Relaxed point defects in Ag3SO4 (Fm-3m)

Each is one defect in a periodic cell, named by the atoms that it adds and removes. Nearby atoms may have rearranged, and its site needn't be the most stable one. Unless it was free, the lattice is the bulk crystal's, which may come from another functional.

N in place of one O atom (Ag24NO31S8, charge -1), loosely relaxed in r2SCAN:
64
Lattice="0 0 -9.587 9.587 0 0 0 -9.587 0" pbc="T T T"
Ag 1.97 -9.577 -9.579
Ag 0.008 -7.619 -9.58
Ag 4.764 -6.799 -9.575
Ag 2.788 -4.824 -9.575
Ag 6.726 -4.81 -9.517
Ag 4.78 -2.861 -9.515
O 3.236 -8.073 -8.062
O 1.526 -6.358 -8.067
O 8.087 -6.358 -8.083
O 3.227 -1.5 -8.083
O 6.342 -8.036 -8.041
O 8.04 -3.266 -8.038
O 1.547 -3.243 -8.037
O 6.328 -1.549 -8.037
Ag 0.006 -9.577 -7.62
Ag 4.678 -4.91 -7.553
S 2.434 -7.16 -7.152
S 7.229 -7.194 -7.2
S 2.388 -2.352 -7.198
S 7.185 -2.407 -7.173
Ag 4.767 -9.574 -6.797
Ag 0.012 -4.823 -6.8
O 1.521 -8.071 -6.351
O 8.083 -8.079 -6.362
O 1.506 -1.495 -6.361
N 3.313 -6.274 -6.275
O 6.435 -6.314 -6.323
O 6.328 -3.262 -6.32
O 3.266 -3.147 -6.32
O 8.043 -1.548 -6.322
Ag 4.679 -7.548 -4.908
Ag 2.035 -4.908 -4.913
Ag 2.791 -9.574 -4.821
Ag 6.727 -9.516 -4.809
Ag 0.013 -6.798 -4.824
Ag 7.651 -4.783 -4.782
Ag 0.071 -2.861 -4.808
Ag 4.805 -1.936 -4.783
O 8.041 -8.04 -3.261
O 6.328 -6.324 -3.261
O 3.266 -3.265 -3.26
O 6.333 -3.251 -3.254
O 1.55 -1.55 -3.26
O 8.048 -1.534 -3.257
O 1.548 -8.037 -3.247
O 3.265 -6.317 -3.154
Ag 4.778 -9.517 -2.86
Ag 0.072 -4.809 -2.862
S 2.387 -7.194 -2.359
S 7.184 -7.176 -2.404
S 2.415 -2.408 -2.404
S 7.192 -2.39 -2.396
Ag 9.585 -0.007 -1.981
Ag 4.804 -4.783 -1.938
O 3.225 -8.078 -1.503
O 6.326 -8.04 -1.546
O 1.503 -6.357 -1.504
O 8.041 -6.323 -1.546
O 1.55 -3.265 -1.546
O 8.047 -3.251 -1.541
O 3.266 -1.548 -1.546
O 6.331 -1.533 -1.541
Ag 9.585 -1.98 -0.003
Ag 7.609 -0.007 -0.006

N in place of one O atom (Ag24NO31S8, charge +1, atomic moments summing to 1.7 μB), loosely relaxed in r2SCAN:
64
Lattice="0 0 -9.587 9.587 0 0 0 -9.587 0" pbc="T T T"
Ag 6.765 -4.787 -9.526
Ag 4.793 -2.825 -9.521
O 3.26 -8.045 -8.051
O 1.54 -6.318 -8.052
O 8.064 -6.34 -8.057
O 3.25 -1.511 -8.056
O 6.334 -8.047 -8.044
O 8.035 -3.282 -8.035
O 1.543 -3.241 -8.043
O 6.317 -1.564 -8.037
Ag 9.564 -0.013 -7.636
Ag 4.681 -4.91 -7.528
S 2.372 -7.209 -7.218
S 7.204 -7.196 -7.196
S 2.393 -2.369 -7.194
S 7.182 -2.415 -7.171
Ag 9.557 -4.778 -6.768
Ag 4.809 -0.03 -6.764
O 8.062 -8.059 -6.34
O 1.536 -8.041 -6.329
N 3.307 -6.272 -6.284
O 6.362 -6.33 -6.328
O 6.323 -3.271 -6.313
O 3.258 -3.212 -6.329
O 8.042 -1.551 -6.329
O 1.532 -1.508 -6.337
Ag 4.675 -7.525 -4.912
Ag 2.062 -4.91 -4.909
Ag 6.76 -9.523 -4.792
Ag 9.553 -6.766 -4.774
Ag 7.611 -4.751 -4.754
Ag 0.067 -2.821 -4.793
Ag 4.832 -1.973 -4.755
Ag 2.823 -0.03 -4.778
O 1.544 -8.048 -3.253
O 8.032 -8.037 -3.273
O 6.326 -6.312 -3.261
O 3.275 -3.273 -3.263
O 6.334 -3.25 -3.252
O 1.552 -1.565 -3.269
O 8.05 -1.533 -3.256
O 3.261 -6.332 -3.226
Ag 4.795 -9.523 -2.827
Ag 0.064 -4.788 -2.821
S 2.393 -7.196 -2.384
S 7.182 -7.172 -2.406
S 2.418 -2.416 -2.405
S 7.196 -2.387 -2.391
Ag 4.832 -4.752 -1.973
Ag 9.572 -0.025 -1.991
O 6.314 -8.036 -1.555
O 1.554 -3.282 -1.551
O 3.248 -8.058 -1.524
O 1.532 -6.339 -1.524
O 8.045 -6.331 -1.542
O 8.049 -3.253 -1.537
O 3.259 -1.551 -1.545
O 6.331 -1.532 -1.538
Ag 9.559 -7.635 -0.029
Ag 4.816 -6.763 -0.035
Ag 2.825 -4.78 -0.03
Ag 9.579 -1.992 -0.008
Ag 1.951 -0.013 -0.023
Ag 7.597 -0.024 -0.017

N in place of one O atom (Ag24NO31S8, atomic moments summing to 0.8 μB), loosely relaxed in r2SCAN:
64
Lattice="0 0 -9.587 9.587 0 0 0 -9.587 0" pbc="T T T"
Ag 2.808 -4.809 -9.586
Ag 6.746 -4.8 -9.53
Ag 4.778 -2.852 -9.521
O 3.25 -8.03 -8.071
O 8.072 -6.358 -8.086
O 1.51 -6.339 -8.096
O 3.229 -1.498 -8.082
O 6.33 -8.047 -8.047
O 8.036 -3.289 -8.041
O 1.542 -3.241 -8.041
O 6.318 -1.574 -8.048
Ag 9.572 -0.001 -7.636
Ag 4.688 -4.916 -7.521
S 2.388 -7.166 -7.213
S 7.213 -7.198 -7.208
S 2.386 -2.354 -7.203
S 7.182 -2.423 -7.179
Ag 9.581 -4.806 -6.787
Ag 4.791 -0.036 -6.777
O 8.072 -8.068 -6.359
O 1.512 -1.492 -6.359
O 1.53 -8.015 -6.339
N 3.302 -6.263 -6.3
O 6.397 -6.319 -6.339
O 6.325 -3.276 -6.32
O 3.26 -3.166 -6.329
O 8.04 -1.558 -6.337
Ag 4.684 -7.589 -4.903
Ag 2.057 -4.919 -4.909
Ag 6.738 -9.523 -4.801
Ag 9.566 -6.776 -4.795
Ag 7.63 -4.77 -4.772
Ag 0.072 -2.85 -4.81
Ag 4.828 -1.957 -4.762
Ag 2.813 -0.039 -4.795
O 1.542 -8.05 -3.261
O 8.031 -8.037 -3.274
O 6.322 -6.313 -3.266
O 3.273 -3.278 -3.26
O 6.333 -3.261 -3.257
O 1.544 -1.578 -3.269
O 8.046 -1.543 -3.261
O 3.252 -6.324 -3.203
Ag 4.79 -9.526 -2.849
Ag 0.067 -4.8 -2.844
S 2.383 -7.199 -2.381
S 7.177 -7.172 -2.412
S 2.414 -2.425 -2.404
S 7.192 -2.397 -2.398
Ag 4.811 -4.776 -1.959
Ag 9.57 -0.025 -2
O 6.315 -8.035 -1.555
O 8.039 -6.325 -1.552
O 3.232 -8.065 -1.52
O 1.508 -6.353 -1.526
O 1.553 -3.288 -1.547
O 8.047 -3.259 -1.541
O 3.255 -1.556 -1.548
O 6.327 -1.542 -1.543
Ag 9.56 -7.639 -0.034
Ag 4.798 -6.776 -0.014
Ag 9.578 -1.992 -0.012
Ag 1.954 -0.004 -0.022
Ag 7.591 -0.024 -0.019
